Relaxed structures: P63/mmc V2GaC(0001) on I4/mmm Ba2ZrO4(001)

12 cells of V2GaC(0001) on 5 of Ba2ZrO4(001), with [11-20] along [1-10]; the film is strained by +1.5% and −2.3% in the plane and +0.3% along its normal. The learned potential PET-MAD placed the film on the substrate, for up to three pairs of terminations. DFT then relaxed up to 6 Å on each side of the interface, with the rest of the substrate held and the rest of the film rigid, and the same atoms of each slab alone.

The strained slab of P63/mmc V2GaC(0001) alone (24 C, 24 Ga and 48 V atoms), relaxed in r2SCAN+rVV10:
96
Lattice="4.1816 4.1816 0 -12.5449 8.3632 0 0 0 24" pbc="T T F"
V 0.931 0.962 6.684
V -1.857 1.659 6.684
V 3.022 3.053 6.684
V 0.234 3.75 6.684
V -2.554 4.447 6.684
V -5.342 5.144 6.684
V -8.129 5.841 6.684
V -0.463 6.538 6.684
V -3.251 7.235 6.684
V -6.039 7.932 6.684
V -8.826 8.629 6.684
V -6.735 10.72 6.684
C -0.685 0.486 7.716
C 1.406 2.577 7.716
C -1.382 3.274 7.716
C -4.17 3.971 7.716
C -6.958 4.668 7.716
C 0.709 5.365 7.716
C -2.079 6.062 7.716
C -4.867 6.759 7.716
C -7.655 7.456 7.716
C -10.442 8.152 7.716
C -5.564 9.546 7.716
C -8.351 10.243 7.716
V -0.213 2.104 8.849
V -3.001 2.801 8.849
V 1.877 4.195 8.849
V -0.91 4.892 8.849
V -3.698 5.589 8.849
V -6.486 6.286 8.849
V -9.274 6.983 8.849
V -1.607 7.68 8.849
V -4.395 8.377 8.849
V -7.183 9.074 8.849
V -9.971 9.771 8.849
V -7.88 11.861 8.849
Ga -1.826 1.625 10.95
Ga 0.265 3.716 10.95
Ga -2.523 4.413 10.95
Ga -5.31 5.11 10.95
Ga -8.098 5.807 10.95
Ga -0.432 6.504 10.95
Ga -3.22 7.201 10.95
Ga -6.007 7.898 10.95
Ga -8.795 8.595 10.95
Ga -11.583 9.292 10.95
Ga -6.704 10.686 10.95
Ga -9.492 11.383 10.95
V -0.217 2.108 13.029
V -3.005 2.805 13.029
V 1.874 4.199 13.029
V -0.914 4.895 13.029
V -3.702 5.592 13.029
V -6.49 6.289 13.029
V -9.277 6.986 13.029
V -1.611 7.683 13.029
V -4.399 8.38 13.029
V -7.187 9.077 13.029
V -9.974 9.774 13.029
V -7.883 11.865 13.029
C -0.687 0.487 14.136
C 1.404 2.578 14.136
C -1.384 3.275 14.136
C -4.172 3.972 14.136
C -6.96 4.669 14.136
C 0.707 5.366 14.136
C -2.081 6.063 14.136
C -4.869 6.76 14.136
C -7.656 7.457 14.136
C -10.444 8.153 14.136
C -5.566 9.547 14.136
C -8.353 10.244 14.136
V 0.936 0.957 15.241
V -1.852 1.654 15.241
V 3.027 3.048 15.241
V 0.239 3.745 15.241
V -2.549 4.442 15.241
V -5.336 5.139 15.241
V -8.124 5.835 15.241
V -0.458 6.532 15.241
V -3.246 7.229 15.241
V -6.033 7.926 15.241
V -8.821 8.623 15.241
V -6.73 10.714 15.241
Ga -0.22 2.122 17.329
Ga -3.007 2.819 17.329
Ga 1.871 4.213 17.329
Ga -0.916 4.91 17.329
Ga -3.704 5.606 17.329
Ga -6.492 6.303 17.329
Ga -9.28 7 17.329
Ga -1.613 7.697 17.329
Ga -4.401 8.394 17.329
Ga -7.189 9.091 17.329
Ga -9.977 9.788 17.329
Ga -7.886 11.879 17.329

The interface (30 Ba, 24 C, 24 Ga, 60 O, 48 V and 15 Zr atoms), relaxed in r2SCAN+rVV10:
201
Lattice="4.1816 4.1816 0 -12.5449 8.3632 0 0 0 44.8" pbc="T T F"
O -4.193 4.186 6.584
O -0.012 4.186 6.584
O 4.17 4.186 6.584
O -8.375 8.367 6.584
O -4.193 8.367 6.584
Ba -2.087 2.093 6.702
Ba 2.094 2.093 6.702
Ba -6.269 6.275 6.702
Ba -2.087 6.275 6.702
Ba -6.269 10.457 6.702
Zr -0.003 0.002 8.649
Zr -4.185 4.184 8.649
Zr -0.003 4.184 8.649
Zr -8.366 8.366 8.649
Zr -4.185 8.366 8.649
O -0.007 2.093 8.654
O -2.096 4.179 8.652
O 2.086 4.179 8.652
O -8.37 6.275 8.654
O -4.188 6.275 8.654
O -0.007 6.275 8.654
O -10.459 8.36 8.652
O -6.277 8.36 8.652
O -2.096 8.36 8.652
O -8.37 10.457 8.654
Ba -2.094 2.091 10.657
Ba 2.088 2.091 10.657
Ba -6.276 6.273 10.657
Ba -2.094 6.273 10.657
Ba -6.276 10.454 10.657
O -0.005 0.008 10.799
O -4.187 4.19 10.799
O -0.006 4.19 10.799
O -8.369 8.371 10.799
O -4.187 8.371 10.799
O -2.091 2.091 13.262
O 2.091 2.091 13.262
O -6.272 6.272 13.262
O -2.091 6.272 13.262
O -6.272 10.454 13.262
Ba 0 0 13.398
Ba -4.182 4.182 13.398
Ba 0 4.182 13.398
Ba -8.363 8.363 13.398
Ba -4.182 8.363 13.398
Zr -2.091 2.091 15.38
O 0 2.091 15.38
Zr 2.091 2.091 15.38
O -6.272 4.182 15.38
O -2.091 4.182 15.38
O 2.091 4.182 15.38
O -8.363 6.272 15.38
Zr -6.272 6.272 15.38
O -4.182 6.272 15.38
Zr -2.091 6.272 15.38
O 0 6.272 15.38
O -10.454 8.363 15.38
O -6.272 8.363 15.38
O -8.363 10.454 15.38
Zr -6.272 10.454 15.38
Ba 0 0 17.363
Ba -4.182 4.182 17.363
Ba 0 4.182 17.363
Ba -8.363 8.363 17.363
Ba -4.182 8.363 17.363
O -2.091 2.091 17.499
O 2.091 2.091 17.499
O -6.272 6.272 17.499
O -2.091 6.272 17.499
O -6.272 10.454 17.499
O -4.231 4.11 19.983
O 0.059 4.226 20.004
O 4.104 4.17 19.979
O -8.331 8.341 19.976
O -4.171 8.402 19.989
Ba -2.101 2.076 20.117
Ba 2.092 2.106 20.116
Ba -6.285 6.269 20.115
Ba -2.077 6.283 20.117
Ba -6.265 10.439 20.114
O -2.093 4.183 22.03
O -4.192 6.267 22.021
O -10.456 8.35 22.029
O 0 2.092 22.068
Zr -4.179 4.181 22.11
Zr -0.005 4.181 22.131
Zr 4.179 4.181 22.11
Zr -8.364 8.36 22.111
O -6.276 8.37 22.122
Zr -4.179 8.356 22.123
O -8.371 10.454 22.115
O 2.084 4.179 22.21
O -8.357 6.262 22.153
O 0.005 6.271 22.192
O -2.088 8.356 22.157
Ba -2.057 2.131 24.081
Ba -2.128 6.24 24.081
Ba -6.227 6.294 24.078
Ba -10.465 10.397 24.076
Ba -6.273 10.482 24.074
O -0.173 4.082 24.22
O -4.072 4.314 24.189
O -4.227 8.215 24.196
O -12.414 8.432 24.177
O -8.45 8.368 24.175
Ga -0.022 1.161 27.447
Ga -0.702 3.966 27.368
Ga -3.551 4.618 27.377
Ga -4.247 7.442 27.381
Ga -6.961 8.167 27.433
Ga 2.096 3.27 27.46
Ga -6.368 5.379 27.472
Ga -9.102 6.079 27.472
Ga 1.349 6.05 27.466
Ga -1.466 6.754 27.464
Ga -9.827 8.818 27.472
Ga -7.754 10.866 27.453
V -4.011 3.053 29.542
V 0.864 4.434 29.536
V -1.919 5.126 29.539
V -4.707 5.832 29.536
V 1.571 1.651 29.578
V -1.214 2.35 29.555
V 3.665 3.747 29.553
V -7.494 6.545 29.576
V -10.289 7.221 29.577
V -2.633 7.925 29.551
V -5.396 8.625 29.556
V -8.196 9.306 29.556
C -5.186 4.215 30.649
C -0.304 5.609 30.646
C -3.087 6.3 30.649
C 0.397 2.823 30.664
C -2.393 3.514 30.653
C 2.484 4.913 30.654
C -5.87 7 30.662
C -8.67 7.699 30.677
C -11.454 8.397 30.674
C -3.785 9.098 30.667
C -6.574 9.784 30.67
C -9.358 10.488 30.667
V -0.079 1.201 31.775
V 2.014 3.297 31.77
V -0.773 3.99 31.766
V -3.561 4.684 31.762
V -6.343 5.378 31.771
V 1.314 6.079 31.763
V -1.469 6.774 31.761
V -4.254 7.467 31.769
V -7.041 8.169 31.776
V -9.83 8.866 31.782
V -4.952 10.255 31.78
V -7.745 10.956 31.776
Ga 1.535 1.679 33.85
Ga -1.253 2.376 33.85
Ga -4.041 3.073 33.85
Ga 3.626 3.77 33.85
Ga 0.838 4.467 33.85
Ga -1.95 5.164 33.85
Ga -4.738 5.861 33.85
Ga -7.525 6.558 33.85
Ga -10.313 7.255 33.85
Ga -2.647 7.952 33.85
Ga -5.434 8.649 33.85
Ga -8.222 9.346 33.85
V -0.088 1.213 35.953
V 2.003 3.304 35.953
V -0.785 4.001 35.953
V -3.573 4.698 35.953
V -6.36 5.395 35.953
V 1.306 6.092 35.953
V -1.482 6.789 35.953
V -4.269 7.486 35.953
V -7.057 8.182 35.953
V -9.845 8.879 35.953
V -4.966 10.273 35.953
V -7.754 10.97 35.953
C 0.381 2.834 37.059
C -2.407 3.531 37.059
C -5.195 4.228 37.059
C 2.472 4.925 37.059
C -0.316 5.622 37.059
C -3.104 6.319 37.059
C -5.892 7.016 37.059
C -8.679 7.713 37.059
C -11.467 8.41 37.059
C -3.801 9.107 37.059
C -6.589 9.804 37.059
C -9.376 10.501 37.059
V 1.546 1.666 38.106
V -1.242 2.362 38.106
V -4.029 3.059 38.106
V 3.637 3.756 38.106
V 0.849 4.453 38.106
V -1.939 5.15 38.106
V -4.726 5.847 38.106
V -7.514 6.544 38.106
V -10.302 7.241 38.106
V -2.636 7.938 38.106
V -5.423 8.635 38.106
V -8.211 9.332 38.106

The strained slab of P63/mmc V2GaC(0001) alone (24 C, 24 Ga and 48 V atoms), relaxed in r2SCAN+rVV10:
96
Lattice="4.1816 4.1816 0 -12.5449 8.3632 0 0 0 24" pbc="T T F"
Ga -0.037 1.181 6.671
Ga 2.054 3.271 6.67
Ga -0.775 3.927 6.671
Ga -3.523 4.664 6.67
Ga -6.351 5.321 6.671
Ga 1.316 6.018 6.671
Ga -1.431 6.755 6.671
Ga -4.26 7.412 6.671
Ga -7.006 8.151 6.67
Ga -9.835 8.805 6.672
Ga -4.915 10.241 6.67
Ga -7.745 10.896 6.671
V 1.566 1.634 8.774
V -1.23 2.323 8.774
V -4.01 3.028 8.774
V 3.657 3.725 8.774
V 0.861 4.414 8.774
V -1.919 5.119 8.774
V -4.715 5.808 8.774
V -7.494 6.513 8.774
V -10.29 7.202 8.774
V -2.624 7.898 8.774
V -5.404 8.604 8.774
V -8.199 9.292 8.774
C 0.391 2.797 9.883
C -2.394 3.497 9.883
C -5.184 4.191 9.883
C 2.482 4.888 9.883
C -0.303 5.588 9.883
C -3.094 6.282 9.883
C -5.878 6.982 9.883
C -8.669 7.676 9.883
C -11.454 8.376 9.883
C -3.787 9.073 9.883
C -6.578 9.767 9.883
C -9.363 10.466 9.883
V -0.077 1.177 10.994
V 2.014 3.268 10.994
V -0.774 3.964 10.994
V -3.561 4.662 10.994
V -6.35 5.358 10.994
V 1.317 6.055 10.994
V -1.471 6.753 10.994
V -4.259 7.449 10.994
V -7.046 8.146 10.994
V -9.834 8.843 10.994
V -4.955 10.237 10.994
V -7.744 10.933 10.994
Ga 1.538 1.649 13.071
Ga -1.25 2.345 13.071
Ga -4.037 3.042 13.071
Ga 3.629 3.739 13.071
Ga 0.841 4.436 13.071
Ga -1.947 5.133 13.071
Ga -4.734 5.83 13.071
Ga -7.522 6.527 13.071
Ga -10.31 7.224 13.071
Ga -2.644 7.921 13.071
Ga -5.431 8.618 13.071
Ga -8.219 9.315 13.071
V -0.085 1.182 15.174
V 2.006 3.273 15.174
V -0.781 3.97 15.174
V -3.569 4.667 15.174
V -6.357 5.364 15.174
V 1.309 6.061 15.174
V -1.478 6.758 15.174
V -4.266 7.455 15.174
V -7.054 8.152 15.174
V -9.842 8.848 15.174
V -4.963 10.242 15.174
V -7.751 10.939 15.174
C 0.384 2.803 16.28
C -2.404 3.5 16.28
C -5.191 4.197 16.28
C 2.475 4.894 16.28
C -0.313 5.591 16.28
C -3.101 6.288 16.28
C -5.888 6.985 16.28
C -8.676 7.682 16.28
C -11.464 8.379 16.28
C -3.798 9.076 16.28
C -6.585 9.773 16.28
C -9.373 10.47 16.28
V 1.549 1.635 17.327
V -1.238 2.332 17.327
V -4.026 3.029 17.327
V 3.64 3.725 17.327
V 0.852 4.422 17.327
V -1.935 5.119 17.327
V -4.723 5.816 17.327
V -7.511 6.513 17.327
V -10.299 7.21 17.327
V -2.632 7.907 17.327
V -5.42 8.604 17.327
V -8.208 9.301 17.327
